Relaxed point defects in LiO (P63/mmc)

Each is one defect in a periodic cell, named by the atoms that it adds and removes. Nearby atoms may have rearranged, and its site needn't be the most stable one. Unless it was free, the lattice is the bulk crystal's, which may come from another functional.

Li in place of one O atom (Li49O47, charge -4, atomic moments summing to 0.9 μB), relaxed in r2SCAN:
96
Lattice="3.1118 5.3899 -7.5955 -6.2237 0 -7.5955 -3.1118 5.3899 7.5955" pbc="T T T"
Li -3.126 5.111 -11.384
Li -0.066 5.434 -11.346
Li -3.102 7.186 -11.111
O -4.64 4.376 -10.22
O -1.566 4.421 -10.125
Li -4.683 6.264 -9.635
Li -1.528 6.278 -9.589
Li -3.113 3.541 -9.414
O -3.11 7.187 -9.054
O -4.625 4.468 -8.694
O -1.556 4.435 -8.591
Li -3.142 5.498 -7.683
Li -4.55 8.037 -7.698
Li -1.641 8.009 -7.681
Li -6.209 0.15 -7.596
Li -4.828 2.648 -7.594
Li -6.217 5.281 -7.598
Li 0.084 5.446 -7.598
Li -1.633 2.675 -7.503
O -4.676 0.928 -6.802
O -6.266 3.574 -6.829
O 1.577 6.266 -6.838
O -0.011 3.588 -6.504
O -4.652 6.25 -6.455
O -1.541 6.318 -6.46
O -3.151 8.979 -6.458
O -3.126 3.59 -6.414
O -6.227 8.988 -6.408
Li -6.266 1.811 -5.758
Li -4.938 4.262 -5.687
Li -1.537 4.526 -5.73
Li 0.335 7.071 -5.681
Li -6.204 7.152 -5.733
Li -3.112 7.182 -5.708
Li -4.731 10.187 -5.689
Li -3.432 1.683 -5.647
Li 1.624 4.861 -5.637
O 0.067 3.631 -4.977
O -3.047 3.615 -4.893
O -4.648 6.235 -4.922
O -1.516 6.33 -4.927
O -6.236 8.919 -4.886
O -3.162 8.988 -4.924
O -4.771 0.93 -4.311
O -6.189 3.48 -4.255
O 1.647 6.378 -4.257
Li -1.525 2.712 -3.843
Li -4.418 2.834 -3.791
Li -3.096 5.382 -3.827
Li -4.68 8.074 -3.83
Li -1.548 8.096 -3.829
Li -6.219 5.306 -3.747
Li 0.081 5.434 -3.747
O 0.002 1.79 -2.919
O -1.551 4.548 -2.767
O -6.173 7.15 -2.752
O -1.606 9.851 -2.768
O -3.111 7.188 -2.677
O -3.049 1.861 -2.634
O -7.875 4.522 -2.613
O -4.589 4.528 -2.515
O -0.064 7.232 -2.513
Li -6.225 3.621 -2.032
Li -4.636 6.289 -1.856
Li -1.571 6.313 -1.858
Li -3.125 8.958 -1.867
Li -1.569 0.893 -1.811
Li -3.066 3.611 -1.822
Li 0.004 3.606 -1.813
Li -7.774 6.284 -1.828
Li -0.038 9.008 -1.814
O -0.001 1.798 -1.391
O -1.543 4.53 -1.225
O -6.198 7.152 -1.212
O -1.596 9.872 -1.226
O -3.113 1.835 -1.107
O -7.814 4.477 -1.087
O -3.112 7.189 -1.134
O -4.61 4.521 -0.982
O -0.054 7.218 -0.978
Li -1.445 2.593 -0.005
Li -6.316 5.424 -0.001
Li -3.052 5.327 0.094
Li -1.538 8.166 0.092
O -4.668 6.283 1.097
O -1.557 6.291 1.098
O -3.111 3.585 1.184
Li -4.704 4.486 1.867
Li -3.109 7.185 1.896
Li -1.277 4.247 1.962
O -1.554 6.212 2.625
O -4.723 6.323 2.625
O -3.152 3.632 2.706
Li -1.786 2.838 3.817
Li -3.138 5.398 3.755
Li -1.553 8.054 3.755

O in place of one Li atom (Li47O49, charge +1), relaxed in r2SCAN:
96
Lattice="3.1118 5.3899 -7.5955 -6.2237 0 -7.5955 -3.1118 5.3899 7.5955" pbc="T T T"
O -3.781 6.791 -12.408
Li -4.661 2.707 -11.37
Li -2.998 5.37 -11.331
O -4.656 4.515 -10.29
O -1.533 4.491 -10.275
O -3.082 7.217 -10.137
Li -3.127 3.592 -9.469
Li -4.632 6.32 -9.521
Li -1.537 6.303 -9.488
O -4.662 4.527 -8.754
O -1.568 4.48 -8.747
O -3.061 7.224 -8.613
Li -0.107 5.326 -7.67
Li -6.197 5.435 -7.632
Li -3.119 5.418 -7.608
Li -4.63 8.099 -7.605
Li -6.208 0.078 -7.548
Li -4.713 2.669 -7.481
O 1.333 6.162 -6.717
O -0.045 3.54 -6.481
O -3.114 3.606 -6.478
O -4.688 6.324 -6.456
O -1.618 6.271 -6.459
O -6.203 9.01 -6.482
O -3.088 8.988 -6.455
O -4.565 0.901 -6.44
O -6.188 3.685 -6.429
Li 1.528 4.311 -5.806
Li -0.155 7.249 -5.794
Li -3.033 1.848 -5.712
Li -4.606 4.545 -5.705
Li -1.567 4.482 -5.708
Li -6.23 7.214 -5.705
Li -3.121 7.2 -5.697
Li -4.643 9.864 -5.71
O 1.338 6.142 -5.255
O -4.546 0.876 -4.998
O -6.198 3.732 -4.984
O -3.111 3.602 -4.941
O -0.019 3.572 -4.945
O -4.683 6.322 -4.932
O -1.568 6.27 -4.929
O -6.225 9.009 -4.948
O -3.09 8.983 -4.924
Li -4.71 2.668 -3.884
Li -1.554 2.693 -3.78
Li -0.075 5.334 -3.756
Li -3.105 5.389 -3.783
Li -6.201 5.455 -3.769
Li -4.657 8.098 -3.79
Li -1.539 8.085 -3.784
Li -7.717 2.816 -3.744
O -3.099 1.787 -2.71
O -7.751 4.521 -2.663
O -4.65 4.509 -2.677
O -1.542 4.486 -2.661
O -6.202 7.205 -2.663
O -3.09 7.183 -2.67
O 0.02 7.193 -2.696
O -1.534 9.871 -2.698
O 0.024 1.804 -2.641
Li -1.541 0.895 -1.881
Li -6.189 3.62 -1.877
Li -3.097 3.577 -1.917
Li 0.026 3.596 -1.875
Li -7.753 6.303 -1.875
Li -4.647 6.297 -1.903
Li -1.536 6.288 -1.909
Li -3.099 8.975 -1.926
Li 0.025 9.001 -1.891
O -3.099 1.788 -1.177
O 0.024 7.199 -1.162
O -1.552 9.872 -1.17
O 0.027 1.808 -1.112
O -7.758 4.506 -1.129
O -4.634 4.505 -1.144
O -1.531 4.494 -1.129
O -6.201 7.187 -1.13
O -3.091 7.183 -1.138
Li -1.551 8.063 -0.079
Li -4.673 2.72 -0.039
Li -1.489 2.674 0.046
Li -6.179 5.376 -0.017
Li -3.094 5.378 -0.03
Li -4.669 8.081 -0.023
O -3.085 3.598 1.113
O -4.652 6.27 1.13
O -1.553 6.302 1.13
Li -4.645 4.478 1.898
Li -1.575 4.513 1.881
Li -3.115 7.175 1.886
O -3.089 3.576 2.652
O -4.654 6.274 2.651
O -1.554 6.299 2.652
Li -6.161 5.37 3.81
Li -3.096 5.387 3.815

O in place of one Li atom (Li47O49, charge -1), loosely relaxed in r2SCAN:
96
Lattice="3.1118 5.3899 -7.5955 -6.2237 0 -7.5955 -3.1118 5.3899 7.5955" pbc="T T T"
Li -3.126 5.522 -11.571
Li -4.63 8.024 -11.412
O -4.687 4.5 -10.316
O -1.545 4.478 -10.259
O -3.107 7.162 -10.207
Li -3.131 3.624 -9.53
Li -4.663 6.282 -9.522
Li -1.56 6.261 -9.492
O -4.673 4.51 -8.781
O -1.558 4.473 -8.721
O -3.111 7.166 -8.674
Li -4.685 2.61 -7.557
Li -1.571 2.697 -7.599
Li -3.128 5.378 -7.602
Li 0 5.378 -7.576
Li -4.647 8.102 -7.592
Li -1.557 8.072 -7.592
Li -6.213 0.134 -7.418
O -6.142 3.692 -6.854
O -4.595 0.853 -6.45
O -3.115 3.586 -6.476
O -0.019 3.557 -6.488
O 1.476 6.209 -6.471
O -4.663 6.293 -6.455
O -1.571 6.28 -6.466
O -6.215 8.978 -6.465
O -3.087 8.96 -6.444
Li -3.103 1.779 -5.699
O -6.519 2.893 -5.692
Li -4.694 4.483 -5.696
Li -1.561 4.484 -5.702
Li 1.539 4.457 -5.706
Li -6.217 7.19 -5.697
Li -3.109 7.174 -5.689
Li 0.014 7.174 -5.699
Li -4.646 9.87 -5.69
O -0.018 3.555 -4.953
O -4.595 0.851 -4.924
O -3.111 3.585 -4.94
O 1.473 6.203 -4.945
O -4.665 6.293 -4.918
O -1.568 6.279 -4.93
O -6.221 8.978 -4.927
O -3.085 8.96 -4.909
O -6.128 3.691 -4.537
Li -4.686 2.585 -3.842
Li -1.552 2.684 -3.809
Li 1.537 2.71 -3.795
Li -3.127 5.37 -3.797
Li 0 5.362 -3.837
Li -4.668 8.099 -3.793
Li -1.535 8.088 -3.797
Li -3.112 10.769 -3.817
Li -6.241 5.466 -3.739
O -3.112 1.78 -2.67
O -0.007 1.773 -2.722
O -1.579 4.497 -2.739
O -6.23 7.204 -2.667
O -3.116 7.19 -2.67
O 0.002 7.191 -2.67
O -1.557 9.862 -2.678
O -7.779 4.506 -2.601
O -4.656 4.516 -2.609
Li -1.556 0.87 -1.903
Li -6.215 3.586 -1.945
Li -3.117 3.579 -1.909
Li -0.01 3.586 -1.857
Li -7.791 6.282 -1.868
Li -4.668 6.294 -1.872
Li -1.561 6.293 -1.94
Li -3.114 8.981 -1.902
Li 0.011 9.014 -1.86
O -0.01 1.773 -1.19
O -1.573 4.512 -1.204
O -3.114 1.783 -1.132
O -7.776 4.501 -1.064
O -4.656 4.497 -1.075
O -6.227 7.189 -1.133
O -3.111 7.187 -1.133
O 0 7.204 -1.135
O -1.574 9.868 -1.14
Li -0.012 5.469 -0.061
Li -1.518 2.612 0.015
Li -6.228 5.364 0.027
Li -3.1 5.37 -0.011
Li -1.558 8.096 -0.016
O -3.084 3.595 1.134
O -4.65 6.271 1.125
O -1.547 6.29 1.117
Li -4.646 4.481 1.898
Li -1.497 4.475 1.888
Li -3.108 7.163 1.887
O -3.081 3.596 2.671
O -4.646 6.273 2.662
O -1.548 6.287 2.653
Li -3.095 5.377 3.799

O in place of one Li atom (Li47O49, charge -3), loosely relaxed in r2SCAN:
96
Lattice="3.1118 5.3899 -7.5955 -6.2237 0 -7.5955 -3.1118 5.3899 7.5955" pbc="T T T"
Li -3.112 5.502 -11.559
Li -4.65 8.014 -11.411
O -4.668 4.482 -10.317
O -1.536 4.478 -10.29
O -3.107 7.153 -10.257
Li -3.088 3.597 -9.526
Li -1.543 6.25 -9.5
Li -4.677 6.269 -9.524
O -4.645 4.495 -8.784
O -1.535 4.469 -8.755
O -3.109 7.158 -8.73
Li -4.665 2.612 -7.562
Li -0.002 5.312 -7.61
Li -3.12 5.411 -7.61
Li -4.625 8.073 -7.605
Li -1.592 8.06 -7.609
Li -6.227 0.118 -7.43
O -6.133 3.698 -6.863
O -4.716 6.275 -6.614
O -1.532 6.256 -6.61
O -3.086 9.008 -6.587
O -4.609 0.871 -6.454
O -3.116 3.582 -6.476
O 1.492 6.21 -6.469
O -6.217 8.983 -6.465
O -0.016 3.603 -6.35
Li -3.112 1.772 -5.661
O -6.515 2.905 -5.708
Li -4.701 4.491 -5.746
Li -1.566 4.479 -5.703
Li 1.535 4.466 -5.658
Li -6.22 7.194 -5.698
Li 0.022 7.169 -5.74
Li -4.64 9.886 -5.739
Li -3.105 7.182 -5.454
O -4.694 6.272 -5.075
O -1.52 6.262 -5.074
O -3.089 9.013 -5.051
O -4.616 0.859 -4.926
O -3.118 3.584 -4.938
O 1.487 6.221 -4.941
O -6.216 8.983 -4.926
O -0.019 3.6 -4.813
O -6.136 3.687 -4.543
Li -4.683 2.609 -3.838
Li -1.527 2.677 -3.789
Li 1.519 2.68 -3.776
Li -3.112 5.44 -3.83
Li -0.052 5.39 -3.796
Li -1.598 8.039 -3.824
Li -4.599 8.08 -3.83
Li -3.109 10.706 -3.784
Li -6.166 5.496 -3.708
O -3.116 7.18 -3.191
O -3.109 1.803 -2.669
O -0.011 1.768 -2.665
O -1.57 4.493 -2.722
O -0.006 7.178 -2.7
O -7.802 4.495 -2.601
O -4.661 4.535 -2.631
O -6.229 7.19 -2.636
O -1.578 9.856 -2.645
Li -6.217 3.596 -1.955
Li -1.573 0.858 -1.893
Li -3.121 3.625 -1.908
Li -7.777 6.273 -1.863
Li -4.351 6.464 -1.9
Li -1.875 6.46 -1.919
Li -3.114 8.621 -1.906
Li -0.026 8.988 -1.858
Li -0.009 3.599 -1.846
O -1.573 4.527 -1.192
O 0.002 7.191 -1.168
O -3.114 1.807 -1.133
O -0.012 1.765 -1.138
O -7.791 4.487 -1.067
O -4.673 4.495 -1.101
O -6.217 7.174 -1.105
O -1.582 9.866 -1.11
O -3.1 7.173 -0.634
Li -0.091 5.5 -0.089
Li -1.523 2.65 0.01
Li -6.174 5.396 -0.015
Li -3.113 5.449 0.03
Li -4.608 8.029 0.027
Li -1.633 8.072 0.03
O -3.078 3.598 1.132
O -4.692 6.258 1.266
O -1.528 6.27 1.271
Li -3.116 7.173 1.704
Li -4.642 4.479 1.898
Li -1.488 4.488 1.957
O -3.077 3.595 2.67
O -4.683 6.253 2.804
O -1.505 6.272 2.811
Li -3.104 5.407 3.816

O in place of one Li atom (Li47O49, charge -2, atomic moments summing to 0.9 μB), relaxed in r2SCAN:
96
Lattice="3.1118 5.3899 -7.5955 -6.2237 0 -7.5955 -3.1118 5.3899 7.5955" pbc="T T T"
Li -3.118 5.513 -11.569
Li -4.646 8.02 -11.409
O -4.674 4.49 -10.315
O -1.533 4.477 -10.271
O -3.108 7.157 -10.232
Li -3.101 3.606 -9.53
Li -4.671 6.275 -9.525
Li -1.551 6.255 -9.499
O -4.654 4.501 -8.782
O -1.544 4.472 -8.735
O -3.109 7.161 -8.702
Li -4.666 2.607 -7.558
Li -0.002 5.344 -7.6
Li -3.118 5.38 -7.616
Li -4.648 8.092 -7.611
Li -1.562 8.077 -7.612
Li -6.22 0.126 -7.421
O -6.127 3.691 -6.864
O -4.598 0.859 -6.452
O -3.111 3.582 -6.476
O 1.48 6.209 -6.47
O -4.678 6.29 -6.538
O -1.557 6.272 -6.544
O -6.216 8.98 -6.464
O -3.085 8.975 -6.523
O -0.017 3.573 -6.407
Li -3.103 1.776 -5.68
O -6.52 2.91 -5.702
Li -4.693 4.488 -5.718
Li -1.563 4.481 -5.701
Li 1.537 4.458 -5.683
Li -6.217 7.193 -5.699
Li -3.107 7.175 -5.677
Li 0.015 7.175 -5.717
Li -4.642 9.874 -5.714
O -4.676 6.287 -5.004
O -1.55 6.273 -5.01
O -3.087 8.977 -4.991
O -4.601 0.853 -4.925
O -3.115 3.586 -4.939
O -0.02 3.572 -4.875
O 1.476 6.21 -4.943
O -6.215 8.98 -4.926
O -6.134 3.693 -4.537
Li -4.685 2.599 -3.842
Li -1.549 2.689 -3.788
Li 1.538 2.7 -3.778
Li -3.118 5.436 -3.815
Li -0.029 5.377 -3.806
Li -4.613 8.075 -3.814
Li -1.596 8.051 -3.812
Li -3.11 10.736 -3.794
Li -6.206 5.482 -3.717
O -3.118 7.184 -2.989
O -3.111 1.797 -2.668
O -0.01 1.769 -2.696
O -1.575 4.501 -2.73
O -6.23 7.194 -2.655
O -0.008 7.179 -2.68
O -1.572 9.86 -2.665
O -7.795 4.497 -2.6
O -4.662 4.534 -2.619
Li -6.216 3.592 -1.955
Li -1.566 0.863 -1.896
Li -3.119 3.614 -1.91
Li -7.785 6.276 -1.864
Li -4.5 6.388 -1.885
Li -1.728 6.384 -1.925
Li -3.115 8.787 -1.901
Li -0.018 8.997 -1.857
Li -0.01 3.593 -1.846
O -0.011 1.769 -1.166
O -1.569 4.525 -1.198
O -3.113 1.8 -1.132
O -7.789 4.494 -1.065
O -4.665 4.502 -1.088
O -6.217 7.175 -1.123
O -0.002 7.194 -1.147
O -1.588 9.865 -1.128
O -3.107 7.18 -0.818
Li -0.048 5.48 -0.082
Li -1.521 2.635 0.014
Li -6.199 5.38 -0.001
Li -3.108 5.436 0.01
Li -4.622 8.048 0.014
Li -1.614 8.068 0.008
O -3.082 3.6 1.134
O -4.664 6.265 1.205
O -1.536 6.28 1.201
Li -4.646 4.479 1.898
Li -1.5 4.483 1.925
Li -3.108 7.165 1.88
O -3.083 3.595 2.671
O -4.659 6.264 2.739
O -1.535 6.286 2.736
Li -3.107 5.379 3.819

One interstitial Li atom (Li129O128, charge +1), relaxed in r2SCAN:
257
Lattice="6.2237 10.7797 0 -6.2237 10.7797 0 0 0 15.191" pbc="T T T"
O -0.001 3.659 1.128
O -1.556 6.291 1.13
O 1.555 6.291 1.13
O -3.056 8.954 1.128
O -0.001 8.984 1.13
O 3.055 8.953 1.127
O -4.719 11.652 1.122
O -1.57 11.68 1.13
O 1.569 11.68 1.13
O 4.716 11.651 1.124
O -3.12 14.363 1.13
O 0 14.375 1.13
O 3.119 14.363 1.13
O -1.55 17.081 1.13
O 1.549 17.082 1.131
O -0.002 19.82 1.127
Li -0.001 0.002 1.881
Li -0.001 2.008 1.91
Li -1.572 4.517 1.9
Li 1.571 4.517 1.898
Li -3.1 7.164 1.899
Li 0 7.189 1.899
Li 3.099 7.164 1.9
Li -4.488 9.779 1.91
Li 4.487 9.778 1.905
Li -1.528 9.887 1.899
Li 1.527 9.887 1.898
Li -3.119 12.575 1.898
Li 0 12.577 1.899
Li 3.118 12.576 1.898
Li -1.558 15.275 1.899
Li 1.558 15.275 1.899
Li 0 17.975 1.899
O 0 3.663 2.674
O -1.555 6.292 2.669
O 1.555 6.292 2.669
O -3.053 8.954 2.674
O 0 8.986 2.669
O 3.053 8.955 2.673
O -4.72 11.652 2.665
O -1.57 11.682 2.668
O 1.57 11.682 2.668
O 4.721 11.653 2.668
O -3.119 14.365 2.668
O 0 14.377 2.668
O 3.119 14.365 2.668
O -1.549 17.084 2.668
O 1.549 17.083 2.669
O 0 19.824 2.67
Li -1.576 2.734 3.848
Li 1.577 2.738 3.849
Li -3.112 5.391 3.811
Li 0 5.412 3.806
Li 3.112 5.393 3.811
Li -4.644 8.048 3.85
Li -1.538 8.077 3.806
Li 1.538 8.077 3.806
Li 4.646 8.052 3.848
Li -3.069 10.78 3.848
Li -0.001 10.782 3.811
Li 3.067 10.78 3.848
Li -1.55 13.481 3.806
Li 1.549 13.481 3.806
Li 0 16.164 3.806
Li 6.222 10.78 4.087
O -0.001 1.793 4.942
O -1.558 4.489 4.935
O 1.558 4.49 4.934
O -3.115 7.187 4.934
O 0 7.188 4.93
O 3.116 7.187 4.934
O -4.672 9.885 4.942
O -1.558 9.886 4.934
O 1.557 9.886 4.934
O 4.672 9.883 4.943
O -3.112 12.577 4.932
O 0 12.577 4.929
O 3.112 12.577 4.933
O -1.556 15.272 4.93
O 1.556 15.272 4.93
O 0 17.967 4.933
Li 0 3.605 5.721
Li -1.557 6.29 5.708
Li 1.557 6.29 5.708
Li -3.103 8.981 5.721
Li 0 8.986 5.708
Li 3.103 8.98 5.721
Li -4.646 11.694 5.748
Li -1.548 11.686 5.715
Li 1.548 11.686 5.715
Li 4.645 11.692 5.749
Li -3.103 14.379 5.715
Li 0 14.375 5.703
Li 3.103 14.379 5.715
Li -1.555 17.06 5.715
Li 1.555 17.059 5.716
Li 0.001 19.739 5.749
O -0.001 1.8 6.476
O -1.559 4.492 6.471
O 1.559 4.492 6.471
O -3.116 7.188 6.471
O 0 7.189 6.466
O 3.116 7.188 6.471
O -4.667 9.885 6.476
O -1.556 9.889 6.471
O 1.556 9.889 6.471
O 4.668 9.883 6.477
O -3.106 12.582 6.47
O 0 12.582 6.467
O 3.106 12.583 6.47
O -1.554 15.273 6.468
O 1.554 15.273 6.468
O 0 17.962 6.471
Li 0 0.002 7.621
Li -1.562 2.707 7.615
Li 1.562 2.708 7.615
Li -3.112 5.391 7.607
Li 0 5.396 7.606
Li 3.113 5.392 7.607
Li -4.662 8.076 7.615
Li -1.552 8.085 7.606
Li 1.552 8.085 7.606
Li 4.662 8.076 7.616
Li -3.1 10.782 7.615
Li 0 10.783 7.607
Li 3.099 10.782 7.615
Li -1.55 13.48 7.605
Li 1.551 13.48 7.605
Li 0 16.166 7.605
O 0 3.596 8.726
O -1.555 6.29 8.727
O 1.555 6.29 8.727
O -3.111 8.984 8.726
O 0 8.984 8.727
O 3.111 8.984 8.726
O -4.668 11.68 8.725
O -1.556 11.679 8.727
O 1.556 11.679 8.727
O 4.668 11.68 8.725
O -3.112 14.375 8.726
O 0 14.375 8.727
O 3.112 14.375 8.727
O -1.556 17.069 8.727
O 1.556 17.07 8.727
O 0 19.765 8.725
Li 0 1.803 9.494
Li -1.556 4.497 9.495
Li 1.556 4.497 9.495
Li -3.109 7.187 9.495
Li 0 7.189 9.495
Li 3.109 7.187 9.495
Li -4.665 9.882 9.494
Li -1.553 9.882 9.495
Li 1.553 9.882 9.495
Li 4.665 9.882 9.494
Li -3.109 12.58 9.494
Li 0 12.579 9.495
Li 3.109 12.58 9.494
Li -1.556 15.274 9.495
Li 1.556 15.274 9.495
Li 0 17.965 9.494
O 0 3.597 10.262
O -1.555 6.292 10.264
O 1.556 6.292 10.264
O -3.111 8.986 10.262
O 0 8.986 10.264
O 3.112 8.986 10.262
O -4.668 11.681 10.261
O -1.556 11.681 10.263
O 1.556 11.681 10.263
O 4.668 11.682 10.261
O -3.112 14.377 10.262
O 0 14.377 10.263
O 3.112 14.377 10.263
O -1.556 17.072 10.263
O 1.556 17.072 10.263
O 0 19.767 10.261
Li 0 0.002 11.365
Li -1.563 2.708 11.373
Li 1.562 2.708 11.373
Li -3.113 5.392 11.384
Li 0 5.396 11.385
Li 3.112 5.391 11.384
Li -4.662 8.076 11.373
Li -1.552 8.085 11.385
Li 1.552 8.085 11.385
Li 4.661 8.076 11.373
Li -3.099 10.782 11.373
Li 0 10.783 11.384
Li 3.099 10.782 11.373
Li -1.551 13.48 11.385
Li 1.551 13.48 11.385
Li 0 16.166 11.385
O 0.001 1.798 12.507
O -1.559 4.49 12.519
O 1.559 4.49 12.519
O -3.116 7.186 12.519
O 0 7.188 12.524
O 3.115 7.186 12.519
O -4.669 9.881 12.508
O -1.557 9.886 12.519
O 1.556 9.886 12.519
O 4.667 9.883 12.509
O -3.106 12.581 12.517
O 0 12.58 12.522
O 3.105 12.58 12.518
O -1.554 15.271 12.522
O 1.554 15.271 12.522
O 0 17.96 12.518
Li -4.643 11.693 13.236
Li 4.644 11.695 13.236
Li -0.001 19.737 13.236
Li 0 3.604 13.268
Li -1.557 6.29 13.283
Li 1.556 6.29 13.283
Li -3.104 8.981 13.268
Li 0 8.986 13.282
Li 3.104 8.981 13.268
Li -1.548 11.686 13.275
Li 1.548 11.685 13.276
Li -3.104 14.379 13.276
Li 0 14.375 13.286
Li 3.103 14.379 13.275
Li -1.556 17.06 13.275
Li 1.555 17.061 13.276
O 0.001 1.794 14.041
O -4.673 9.886 14.042
O 4.673 9.888 14.043
O -1.558 4.491 14.056
O 1.557 4.491 14.056
O -3.116 7.19 14.056
O 0 7.19 14.06
O 3.115 7.19 14.056
O -1.558 9.887 14.056
O 1.558 9.888 14.056
O -3.112 12.579 14.055
O 0 12.58 14.06
O 3.112 12.579 14.056
O -1.556 15.274 14.06
O 1.556 15.275 14.06
O 0 17.969 14.056
Li 0.002 0.004 14.882
Li -1.575 2.734 15.144
Li 1.572 2.73 15.144
Li -4.647 8.056 15.144
Li 4.645 8.051 15.143
Li -3.072 10.781 15.144
Li 3.074 10.781 15.145
Li -3.112 5.393 15.179
Li 0 5.411 15.184
Li 3.111 5.391 15.178
Li -1.54 8.078 15.184
Li 1.538 8.078 15.184
Li 0 10.783 15.178
Li -1.55 13.481 15.183
Li 1.549 13.481 15.183
Li 0 16.164 15.183
